Relaxed crystal structures

Cs4ZnP2 (R-3m), relaxed in r2SCAN:
{"group": "R-3m", "cell": {"a": 6.175, "c": 27.467}, "sites": [["Cs", "6c", 0, 0, 0.2087], ["Cs", "6c", 0, 0, 0.3759], ["Zn", "3a", 0, 0, 0], ["P", "6c", 0, 0, 0.08]]}
